Relaxed structures from a DFT study of Al on Si's site next to interstitial O in Si (Fd-3m)

They can include metastable forms and reference structures, such as a clean host or a free molecule. Learned potentials proposed many of the starting structures, and made any amorphous part.

A periodic cell (AlOSi255, charge -1), relaxed in DD-r2SCAN (8.5% exact exchange):
257
Lattice="-10.8755 10.8755 10.8755 10.8755 -10.8755 10.8755 10.8755 10.8755 -10.8755" pbc="T T T"
Si 9.515 9.515 -9.514
Si 10.878 8.16 -8.155
Si 8.157 10.874 -8.153
Si 9.52 6.803 -6.797
Si 14.947 6.8 -6.799
Si 6.798 9.514 -6.794
Si 10.874 5.441 -5.436
Si 8.16 8.158 -5.433
Si 13.591 8.157 -5.436
Si 9.515 4.078 -4.078
Si 6.798 6.796 -4.079
Si 12.23 6.8 -4.075
Si 4.08 9.517 -4.077
Si 9.518 9.516 -4.071
Si 6.791 12.236 -4.082
Si 4.077 14.958 -4.078
Si 4.071 4.123 -4.035
Si 13.59 5.383 -2.776
Si 5.438 2.724 -2.719
Si 10.874 2.718 -2.718
Si 8.16 5.441 -2.715
Si 2.719 5.47 -2.687
Si 5.441 8.158 -2.716
Si 10.885 8.171 -2.7
Si 2.721 10.877 -2.718
Si 8.149 10.881 -2.724
Si 5.434 13.597 -2.721
Si 2.714 16.302 -2.705
Si 14.982 6.701 -1.456
Si 4.079 1.361 -1.361
Si 9.523 1.359 -1.35
Si 14.949 1.357 -1.356
Si 20.39 1.355 -1.355
Si 1.363 4.079 -1.355
Si 6.798 4.08 -1.357
Si 12.233 4.078 -1.361
Si 17.683 4.061 -1.366
Si 9.52 6.803 -1.354
Si 1.361 9.521 -1.356
Si 6.801 9.516 -1.359
Si 4.079 12.235 -1.358
Si 9.515 12.222 -1.363
Si 1.359 14.946 -1.35
Si 6.794 14.954 -1.36
Si 4.076 17.673 -1.36
Si 4.08 6.817 -1.339
Si 13.638 8.024 -0.117
Si 5.436 0.003 -0.001
Si 10.881 0 0.006
Si 16.303 0 0.012
Si 2.722 2.718 0.001
Si 8.158 2.721 0.002
Si 13.592 2.719 0
Si 19.038 2.71 0.004
Si 0.009 5.431 0.004
Si 5.44 5.441 0.005
Si 10.881 5.446 0.007
Si 16.326 5.414 -0.014
Si 2.718 8.167 0.012
Si 8.163 8.164 0.009
Si -0.001 10.877 0
Si 5.44 10.875 0
Si 2.718 13.589 0.006
Si -0.003 16.311 0.002
Si 2.715 19.033 -0.001
Si 0 21.747 0.001
Si 9.516 -1.358 1.36
Si 14.951 -1.363 1.363
Si 4.064 -1.346 1.357
Si 1.359 1.359 1.359
Si 6.796 1.361 1.359
Si 12.236 1.361 1.364
Si 17.672 1.358 1.364
Si -1.346 4.064 1.36
Si 4.079 4.079 1.361
Si 9.517 4.081 1.359
Si 14.956 4.076 1.357
Si 1.361 6.797 1.364
Si 6.801 6.799 1.362
Si 12.254 6.805 1.357
Si -1.358 9.513 1.357
Si 4.081 9.518 1.364
Si 9.526 9.523 1.368
Si 1.357 12.233 1.364
Si 6.8 12.235 1.357
Si 4.076 14.953 1.36
Si 1.357 17.673 1.359
Si 5.414 -2.696 2.72
Si 16.314 -2.721 2.722
Si 2.712 0.006 2.722
Si 8.156 0.003 2.718
Si 13.6 0.001 2.716
Si 0.006 2.712 2.723
Si 5.433 2.715 2.721
Si 10.875 2.722 2.72
Si 16.315 2.72 2.721
Si -2.698 5.417 2.715
Si 2.719 5.436 2.723
Si 8.148 5.429 2.722
Si 13.598 5.436 2.718
Si -0.002 8.155 2.721
Si 5.439 8.156 2.722
Si 10.876 8.156 2.733
Si -2.718 10.871 2.717
Si 2.717 10.87 2.716
Si 8.158 10.879 2.723
Si -0.004 13.595 2.72
Si 5.437 13.591 2.714
Si -2.711 16.32 2.722
Si 2.715 16.313 2.718
Si 9.513 -4.071 4.072
Si 14.955 -4.082 4.08
Si 1.358 -1.356 4.081
Si 6.794 -1.353 4.077
Si 12.248 -1.362 4.066
Si -1.36 1.359 4.083
Si 4.074 1.36 4.081
Si 9.516 1.362 4.077
Si 14.953 1.361 4.078
Si -4.08 4.083 4.08
Si 1.359 4.078 4.083
Si 6.791 4.073 4.078
Si 12.236 4.08 4.079
Si -1.365 6.799 4.08
Si 4.079 6.796 4.082
Si 9.513 6.787 4.067
Si 1.357 9.516 4.079
Si 6.8 9.514 4.08
Si -1.362 12.233 4.079
Si 4.08 12.221 4.067
Si 1.356 14.953 4.078
Si 6.79 14.956 4.072
Si 12.135 9.48 4.193
Si 10.872 -5.423 5.445
Si 8.163 -2.714 5.426
Si 13.599 -2.719 5.438
Si 0 0.001 5.445
Si 5.437 0.003 5.44
Si 10.899 0.003 5.414
Si 16.311 0.001 5.436
Si -2.721 2.722 5.439
Si 2.717 2.718 5.445
Si 8.153 2.72 5.439
Si 13.595 2.722 5.438
Si -0.004 5.439 5.439
Si 5.436 5.433 5.443
Si 10.875 5.439 5.439
Si -2.73 8.165 5.435
Si 2.717 8.158 5.436
Si 8.16 8.153 5.438
Si -0.004 10.874 5.438
Si 5.437 10.87 5.438
Si -2.721 13.594 5.439
Si 2.715 13.571 5.415
Si 8.142 13.597 5.445
Si -5.435 16.309 5.438
Si 5.432 16.306 5.426
Si 13.577 8.149 5.457
Si -5.432 10.892 5.458
Si 10.815 10.876 5.496
Si 9.517 -6.799 6.796
Si 6.809 -4.091 6.773
Si 12.238 -4.07 6.803
Si 4.081 -1.363 6.796
Si 9.552 -1.36 6.76
Si 1.363 1.355 6.807
Si 6.794 1.363 6.8
Si 12.238 1.361 6.796
Si -1.358 4.076 6.802
Si 4.077 4.076 6.805
Si 9.515 4.079 6.798
Si -4.083 6.801 6.797
Si 1.357 6.802 6.794
Si 6.798 6.795 6.797
Si 12.24 6.782 6.812
Si -1.364 9.517 6.798
Si 4.077 9.513 6.799
Si 9.471 9.523 6.839
Si -4.064 12.229 6.813
Si 1.357 12.231 6.796
Si 6.788 12.231 6.803
Si 4.078 14.918 6.761
Si 5.457 -2.738 8.125
Si 8.212 0.004 8.098
Si 10.873 -8.155 8.164
Si 8.16 -5.442 8.153
Si 10.883 -2.713 8.154
Si 2.726 -0.008 8.165
Si 0.001 2.717 8.164
Si 5.423 2.708 8.175
Si 10.876 2.719 8.158
Si -2.722 5.44 8.156
Si 2.713 5.444 8.151
Si 8.152 5.433 8.161
Si -5.443 8.161 8.156
Si -0.004 8.159 8.155
Si 5.436 8.153 8.16
Si 10.87 8.156 8.157
Si -2.709 10.879 8.17
Si 2.717 10.873 8.157
Si 8.125 10.875 8.187
Si 5.431 13.587 8.154
Si 6.896 -1.389 9.417
Si 9.533 -4.09 9.509
Si 1.384 -1.361 9.545
Si 4.08 1.333 9.545
Si 9.516 1.361 9.515
Si 1.372 4.078 9.513
Si 6.791 4.073 9.522
Si -1.36 6.799 9.515
Si 4.077 6.792 9.517
Si 9.513 6.796 9.518
Si -4.079 9.518 9.516
Si 1.358 9.514 9.517
Si 6.778 9.513 9.536
Si 12.232 9.515 9.514
Si 5.573 -0.046 10.755
Si 8.18 -2.733 10.861
Si 0.003 0.023 10.894
Si -2.719 2.722 10.873
Si 2.695 2.714 10.894
Si 8.148 2.712 10.883
Si -5.442 5.441 10.875
Si -0.003 5.437 10.873
Si 5.43 5.43 10.884
Si -2.723 8.16 10.875
Si 2.719 8.154 10.875
Si 8.152 8.154 10.88
Si 4.297 -1.577 11.952
Si 6.834 -4.116 12.218
Si 6.788 1.339 12.232
Si 1.19 1.527 12.238
Si 4.07 4.067 12.244
Si 9.512 4.077 12.234
Si -1.436 4.154 12.236
Si -4.114 6.832 12.233
Si 1.359 6.794 12.233
Si 6.795 6.793 12.237
O 3.277 -0.539 12.579
Si 5.487 -2.769 13.576
Si 5.436 2.716 13.608
Si -0.113 2.832 13.607
Si 2.714 5.436 13.599
Si -2.771 5.489 13.594
Si 0.003 8.157 13.589
Al 2.459 0.26 13.823
Si 4.071 -4.067 14.948
Si 6.784 -1.353 14.948
Si 6.807 4.08 14.942
Si -1.375 1.373 14.965
Si 1.345 4.093 14.966
Si 4.113 1.46 15.071
Si 5.429 -5.428 16.31
Si 2.717 2.781 16.374
Si 4.074 -1.356 17.672
Si 1.352 1.367 17.68
Si 2.715 0.003 19.032

A periodic cell (AlOSi255, charge +1), relaxed in r2SCAN:
257
Lattice="-10.8885 10.8885 10.8885 10.8885 -10.8885 10.8885 10.8885 10.8885 -10.8885" pbc="T T T"
Si 10.881 10.893 -10.876
Si 9.52 9.529 -9.522
Si 10.89 8.169 -8.17
Si 9.533 6.812 -6.81
Si 8.152 8.164 -5.462
Si 13.614 8.159 -5.465
Si 10.88 10.893 -5.465
Si 5.443 5.448 -5.433
Si 9.531 4.084 -4.081
Si 6.805 6.81 -4.081
Si 12.25 6.789 -4.117
Si 9.51 9.529 -4.117
Si 6.795 12.256 -4.098
Si 4.082 14.983 -4.083
Si 4.097 4.131 -4.01
Si 10.859 8.138 -2.787
Si 5.452 2.731 -2.685
Si 10.89 2.72 -2.72
Si 16.336 2.728 -2.724
Si 8.162 5.441 -2.724
Si 13.604 5.431 -2.749
Si 2.716 5.475 -2.679
Si 5.441 8.169 -2.72
Si 2.721 10.888 -2.722
Si 8.152 10.883 -2.749
Si 5.449 13.615 -2.724
Si 2.726 16.301 -2.679
Si 12.219 9.498 -1.459
Si 14.973 1.363 -1.365
Si 12.252 4.083 -1.366
Si 9.525 6.804 -1.373
Si 14.973 6.786 -1.402
Si 6.804 9.531 -1.366
Si 4.084 12.252 -1.365
Si 9.508 12.252 -1.402
Si 4.085 1.364 -1.337
Si 9.549 1.363 -1.336
Si 20.406 1.368 -1.343
Si 1.353 4.092 -1.343
Si 6.813 4.092 -1.339
Si 4.084 6.828 -1.336
Si 1.358 14.949 -1.336
Si 4.089 17.685 -1.343
Si 1.357 20.413 -1.337
Si 13.546 8.121 -0.094
Si 10.842 10.825 -0.094
Si 5.45 -0.005 0.012
Si 10.904 -0.003 0.013
Si 16.315 0.003 0.013
Si 2.716 2.729 0.012
Si 8.173 2.722 0.011
Si 13.613 2.726 -0.004
Si 10.883 5.442 -0.01
Si 5.443 5.452 0.011
Si 2.718 8.183 0.013
Si 8.163 8.162 -0.01
Si 5.447 10.892 -0.004
Si 2.724 13.594 0.013
Si -0.001 16.324 0.011
Si 2.726 19.048 0.012
Si 14.958 -1.363 1.365
Si 1.347 1.374 1.368
Si 6.81 1.359 1.367
Si 12.261 1.363 1.365
Si 17.683 1.368 1.364
Si 4.08 4.089 1.367
Si 9.531 4.085 1.366
Si 14.965 4.092 1.361
Si 1.353 6.815 1.364
Si 6.806 6.81 1.366
Si 12.239 6.798 1.359
Si 4.084 9.54 1.365
Si 9.519 9.518 1.359
Si 1.358 12.237 1.365
Si 6.812 12.244 1.361
Si -1.364 14.967 1.366
Si 4.089 14.962 1.364
Si 1.362 17.688 1.367
Si 2.721 0 2.717
Si 8.175 -0.004 2.72
Si 13.609 0 2.729
Si 19.044 0.004 2.72
Si -0.029 2.75 2.717
Si 5.44 2.719 2.719
Si 10.898 2.725 2.72
Si 16.324 2.731 2.724
Si 8.153 5.432 2.722
Si 13.603 5.45 2.724
Si 2.717 5.454 2.72
Si 10.846 8.125 2.716
Si -0.01 8.174 2.724
Si 5.446 8.177 2.72
Si 2.721 10.888 2.729
Si 8.171 10.882 2.724
Si -0.004 13.6 2.72
Si 5.452 13.603 2.724
Si -2.711 16.345 2.722
Si 2.725 16.323 2.72
Si 14.97 -4.086 4.09
Si 1.362 -1.359 4.074
Si 6.816 -1.373 4.074
Si 12.251 -1.365 4.084
Si 17.681 -1.36 4.074
Si -1.374 1.373 4.074
Si 4.08 1.359 4.074
Si 9.538 1.36 4.074
Si 14.967 1.365 4.084
Si 1.348 4.095 4.074
Si 6.797 4.076 4.078
Si 12.249 4.086 4.09
Si -1.384 6.824 4.081
Si 4.081 6.817 4.074
Si 9.501 6.78 4.094
Si 14.929 6.843 4.086
Si 1.356 9.53 4.084
Si 6.807 9.528 4.09
Si -1.365 12.249 4.09
Si 4.086 12.246 4.084
Si 9.564 12.208 4.086
Si -4.059 14.997 4.094
Si 1.361 14.96 4.074
Si 12.078 9.357 4.274
Si 8.176 -2.736 5.433
Si 13.607 -2.726 5.449
Si 5.45 -0.004 5.424
Si 10.895 0 5.439
Si 16.324 0 5.439
Si -2.734 2.736 5.434
Si 2.717 2.729 5.424
Si 8.178 2.724 5.426
Si 13.612 2.726 5.449
Si -0.015 5.455 5.433
Si 5.445 5.457 5.426
Si -2.752 8.181 5.435
Si 2.721 8.173 5.439
Si -0.005 10.886 5.449
Si 5.447 10.891 5.449
Si 2.721 13.603 5.439
Si -0.003 16.32 5.426
Si 10.888 5.44 5.456
Si 13.59 8.111 5.546
Si 8.161 8.167 5.456
Si -5.39 10.908 5.546
Si 10.831 10.869 5.546
Si -2.719 13.61 5.456
Si 6.811 -4.09 6.794
Si 12.249 -4.095 6.806
Si 4.087 -1.366 6.778
Si 9.536 -1.368 6.791
Si 14.969 -1.361 6.806
Si 1.355 1.366 6.778
Si 6.82 1.359 6.771
Si 12.25 1.361 6.806
Si -1.369 4.09 6.794
Si 4.08 4.099 6.771
Si 9.525 4.078 6.808
Si -4.091 6.812 6.808
Si 1.353 6.815 6.791
Si 6.799 6.804 6.808
Si -6.81 9.531 6.841
Si -1.374 9.528 6.806
Si 4.082 9.529 6.806
Si 1.36 12.248 6.806
Si 6.816 12.249 6.806
Si 4.089 14.962 6.791
Si 12.233 6.757 6.879
Si 9.478 9.512 6.878
Si -4.036 12.265 6.879
Si 5.444 -2.723 8.143
Si 2.721 0 8.124
Si 8.179 0.006 8.139
Si -0.002 2.722 8.143
Si 5.471 2.75 8.101
Si 2.727 5.458 8.139
Si 10.884 -8.163 8.186
Si 8.166 -5.445 8.164
Si 10.882 -2.727 8.164
Si 10.889 2.719 8.168
Si -2.724 5.445 8.164
Si 8.168 5.447 8.165
Si -5.442 8.163 8.186
Si -0.006 8.161 8.164
Si 5.44 8.168 8.168
Si 10.878 8.157 8.204
Si -8.167 10.888 8.201
Si -2.692 10.883 8.21
Si 2.721 10.888 8.167
Si 8.134 10.893 8.21
Si 4.112 1.391 9.43
Si 6.8 -6.792 9.532
Si 9.513 -4.079 9.532
Si 6.823 -1.364 9.486
Si 12.246 -1.363 9.524
Si 9.526 1.358 9.522
Si -4.071 4.079 9.532
Si 1.357 4.102 9.486
Si 6.805 4.084 9.515
Si -1.358 6.792 9.532
Si 4.079 6.805 9.522
Si 9.517 6.796 9.549
Si -4.076 9.52 9.546
Si 1.358 9.525 9.524
Si 6.781 9.525 9.553
Si 5.488 0.064 10.794
Si 2.785 2.767 10.794
Si 8.153 -8.153 10.897
Si 5.427 -5.425 10.89
Si 10.874 -5.432 10.897
Si 8.146 -2.706 10.89
Si 10.884 -0.004 10.885
Si -2.704 2.706 10.89
Si 8.168 2.727 10.878
Si -5.432 5.432 10.897
Si 0.015 5.425 10.89
Si 5.448 5.447 10.878
Si -2.711 8.153 10.897
Si 2.717 8.163 10.885
Si 8.157 8.166 10.899
Si 3.954 -1.232 11.968
Si 1.489 1.232 11.968
Si 9.518 -1.355 12.25
Si 6.812 1.37 12.247
Si 4.091 4.091 12.247
Si 1.366 6.797 12.25
Si 9.481 -6.76 12.255
Si 6.7 -3.979 12.253
Si -1.258 3.979 12.253
Si -4.039 6.76 12.255
Si 6.799 6.803 12.254
Si -6.793 9.514 12.257
Si -1.352 9.521 12.252
O 2.721 0 12.475
Si 8.097 -5.376 13.608
Si 5.266 -2.545 13.604
Si 8.159 0.006 13.613
Si 0.176 2.545 13.604
Si 5.485 2.764 13.604
Si -2.655 5.376 13.608
Si 2.727 5.438 13.613
Si -5.418 8.139 13.606
Si 0.006 8.157 13.612
Si 5.433 8.163 13.608
Al 2.721 -0.001 14.269
Si 6.785 -6.783 14.969
Si 6.766 -1.32 14.975
Si 1.401 4.045 14.975
Si -4.062 4.065 14.969
Si -6.795 6.793 14.962
Si -1.344 6.783 14.969
Si 4.252 1.531 15.162
Si 5.429 -5.416 16.324
Si -2.695 2.708 16.324
Si -5.432 5.433 16.322
Si 0.013 5.416 16.324
Si 2.74 2.778 16.435
Si 1.364 1.357 17.729
Si -1.355 4.076 17.696

A periodic cell (AlOSi255, charge -1), relaxed in r2SCAN:
257
Lattice="-10.8885 10.8885 10.8885 10.8885 -10.8885 10.8885 10.8885 10.8885 -10.8885" pbc="T T T"
Si 9.526 9.526 -9.525
Si 10.891 8.17 -8.164
Si 8.167 10.887 -8.162
Si 9.531 6.811 -6.805
Si 14.965 6.808 -6.807
Si 6.806 9.526 -6.802
Si 10.887 5.447 -5.442
Si 8.17 8.168 -5.439
Si 13.607 8.166 -5.442
Si 9.526 4.083 -4.083
Si 6.806 6.804 -4.084
Si 12.245 6.808 -4.08
Si 4.085 9.528 -4.082
Si 9.529 9.528 -4.076
Si 6.799 12.251 -4.087
Si 4.082 14.975 -4.083
Si 4.076 4.129 -4.039
Si 13.607 5.39 -2.779
Si 5.444 2.727 -2.722
Si 10.887 2.721 -2.721
Si 8.17 5.448 -2.718
Si 2.722 5.476 -2.69
Si 5.447 8.168 -2.719
Si 10.898 8.181 -2.703
Si 2.724 10.89 -2.721
Si 8.159 10.894 -2.728
Si 5.441 13.613 -2.724
Si 2.718 16.322 -2.709
Si 15 6.71 -1.456
Si 4.084 1.363 -1.363
Si 9.535 1.361 -1.352
Si 14.966 1.359 -1.358
Si 20.414 1.356 -1.356
Si 1.365 4.084 -1.357
Si 6.806 4.085 -1.359
Si 12.248 4.082 -1.363
Si 17.704 4.066 -1.368
Si 9.531 6.811 -1.355
Si 1.363 9.532 -1.358
Si 6.809 9.528 -1.36
Si 4.084 12.25 -1.36
Si 9.526 12.236 -1.365
Si 1.361 14.964 -1.352
Si 6.803 14.972 -1.362
Si 4.08 17.694 -1.361
Si 4.085 6.825 -1.34
Si 13.654 8.035 -0.115
Si 5.443 0.002 -0.001
Si 10.894 0 0.006
Si 16.322 0 0.012
Si 2.725 2.721 0.001
Si 8.168 2.724 0.002
Si 13.608 2.722 0
Si 19.06 2.713 0.004
Si 0.009 5.438 0.004
Si 5.446 5.448 0.005
Si 16.346 5.421 -0.014
Si 10.894 5.452 0.007
Si 2.721 8.177 0.013
Si 8.173 8.173 0.009
Si -0.001 10.89 0
Si 5.446 10.888 0
Si 2.721 13.605 0.006
Si -0.003 16.33 0.002
Si 2.719 19.056 -0.001
Si 0 21.773 0.001
Si 9.527 -1.36 1.361
Si 14.969 -1.365 1.365
Si 4.069 -1.347 1.359
Si 1.36 1.361 1.361
Si 6.804 1.363 1.361
Si 12.251 1.362 1.365
Si 17.693 1.359 1.366
Si -1.348 4.069 1.362
Si 4.083 4.084 1.363
Si 9.528 4.086 1.361
Si 14.974 4.081 1.359
Si 1.362 6.805 1.366
Si 6.809 6.807 1.363
Si 12.268 6.812 1.359
Si -1.359 9.524 1.359
Si 4.086 9.53 1.366
Si 9.537 9.534 1.37
Si 1.359 12.248 1.365
Si 6.808 12.249 1.359
Si 4.081 14.971 1.361
Si 1.358 17.694 1.361
Si 5.42 -2.699 2.724
Si 16.333 -2.725 2.725
Si 2.715 0.006 2.725
Si 8.166 0.003 2.721
Si 13.616 0.001 2.719
Si 0.006 2.715 2.726
Si 5.44 2.719 2.724
Si 10.888 2.726 2.723
Si 16.334 2.723 2.724
Si -2.702 5.423 2.719
Si 2.723 5.443 2.726
Si 8.158 5.436 2.726
Si 13.614 5.442 2.721
Si -0.002 8.164 2.724
Si 5.446 8.165 2.725
Si 10.889 8.165 2.736
Si -2.722 10.884 2.72
Si 2.72 10.883 2.72
Si 8.167 10.892 2.727
Si -0.004 13.611 2.723
Si 5.443 13.607 2.717
Si -2.715 16.34 2.726
Si 2.719 16.332 2.721
Si 9.524 -4.076 4.077
Si 14.973 -4.087 4.085
Si 1.359 -1.358 4.086
Si 6.802 -1.355 4.082
Si 12.263 -1.364 4.071
Si -1.361 1.361 4.088
Si 4.079 1.362 4.086
Si 9.527 1.363 4.082
Si 14.971 1.362 4.083
Si -4.085 4.088 4.085
Si 1.36 4.083 4.088
Si 6.799 4.078 4.083
Si 12.25 4.085 4.084
Si -1.367 6.807 4.085
Si 4.084 6.804 4.087
Si 9.524 6.794 4.072
Si 1.359 9.527 4.083
Si 6.808 9.526 4.085
Si -1.364 12.248 4.084
Si 4.085 12.236 4.072
Si 9.512 12.263 4.095
Si 1.358 14.971 4.083
Si 6.798 14.973 4.077
Si 12.151 9.49 4.196
Si 8.172 -2.717 5.432
Si 13.615 -2.722 5.444
Si 5.443 0.003 5.446
Si 10.912 0.003 5.421
Si 16.33 0.001 5.442
Si -2.724 2.725 5.446
Si 8.163 2.723 5.446
Si 13.611 2.725 5.445
Si -0.004 5.446 5.446
Si 5.442 5.44 5.449
Si 10.888 5.446 5.445
Si -2.733 8.175 5.441
Si 2.72 8.168 5.443
Si 8.17 8.163 5.445
Si -0.004 10.887 5.445
Si 5.443 10.883 5.444
Si -2.725 13.61 5.445
Si 2.718 13.587 5.422
Si -5.442 16.328 5.445
Si 5.439 16.325 5.432
Si 10.884 -5.43 5.451
Si 0 0.001 5.451
Si 2.72 2.721 5.451
Si 13.594 8.159 5.464
Si -5.439 10.905 5.464
Si 10.829 10.889 5.502
Si 8.152 13.614 5.451
Si 9.528 -6.807 6.805
Si 6.817 -4.096 6.781
Si 12.252 -4.075 6.811
Si 4.086 -1.365 6.804
Si 9.564 -1.361 6.767
Si 1.364 1.357 6.815
Si 6.802 1.365 6.808
Si 12.253 1.362 6.804
Si -1.36 4.081 6.81
Si 4.082 4.08 6.813
Si 9.527 4.084 6.806
Si -4.088 6.809 6.805
Si 1.359 6.81 6.802
Si 6.806 6.803 6.805
Si 12.255 6.79 6.82
Si -1.366 9.528 6.806
Si 4.082 9.524 6.807
Si 9.483 9.534 6.847
Si -4.069 12.244 6.821
Si 1.359 12.246 6.804
Si 6.796 12.246 6.811
Si 4.082 14.936 6.769
Si 5.463 -2.742 8.134
Si 8.223 0.004 8.107
Si 10.886 -8.165 8.174
Si 8.17 -5.449 8.163
Si 10.896 -2.716 8.164
Si 2.729 -0.008 8.175
Si 0.002 2.72 8.174
Si 5.429 2.711 8.185
Si 10.889 2.723 8.168
Si -2.725 5.446 8.166
Si 8.162 5.44 8.171
Si 2.716 5.451 8.161
Si -5.45 8.171 8.166
Si -0.004 8.169 8.165
Si 5.442 8.162 8.169
Si 10.883 8.165 8.166
Si -2.712 10.892 8.18
Si 2.72 10.886 8.167
Si 8.135 10.887 8.197
Si 5.438 13.603 8.164
Si 6.905 -1.391 9.427
Si 9.545 -4.095 9.52
Si 9.528 1.362 9.526
Si 1.374 4.083 9.524
Si 6.799 4.078 9.533
Si -1.362 6.807 9.527
Si 4.082 6.8 9.528
Si 9.525 6.804 9.529
Si -4.084 9.529 9.527
Si 1.36 9.526 9.529
Si 6.786 9.525 9.547
Si 12.247 9.526 9.526
Si 1.386 -1.363 9.556
Si 4.085 1.334 9.556
Si 5.581 -0.047 10.766
Si 8.19 -2.736 10.874
Si 0.003 0.023 10.907
Si -2.722 2.725 10.886
Si 2.699 2.716 10.907
Si 8.157 2.715 10.896
Si -5.449 5.447 10.888
Si -0.003 5.443 10.886
Si 5.436 5.436 10.897
Si -2.726 8.17 10.888
Si 2.722 8.163 10.888
Si 8.162 8.163 10.893
Si 4.304 -1.577 11.966
Si 6.842 -4.121 12.233
Si 6.796 1.34 12.247
Si 9.524 4.082 12.249
Si -4.119 6.84 12.248
Si 1.36 6.802 12.247
Si 1.19 1.529 12.252
Si 4.075 4.072 12.259
Si -1.437 4.159 12.25
Si 6.803 6.801 12.252
O 3.29 -0.528 12.592
Si 5.493 -2.772 13.593
Si 5.442 2.718 13.625
Si -0.114 2.835 13.624
Si 2.718 5.442 13.615
Si -2.775 5.496 13.611
Si 0.003 8.166 13.605
Al 2.461 0.263 13.84
Si 4.076 -4.072 14.966
Si 6.792 -1.354 14.966
Si 1.347 4.098 14.984
Si 6.814 4.084 14.959
Si 4.117 1.463 15.091
Si 5.436 -5.435 16.33
Si 2.72 2.785 16.394
Si 4.079 -1.358 17.693
Si 1.353 1.368 17.701
Si 2.718 0.003 19.055
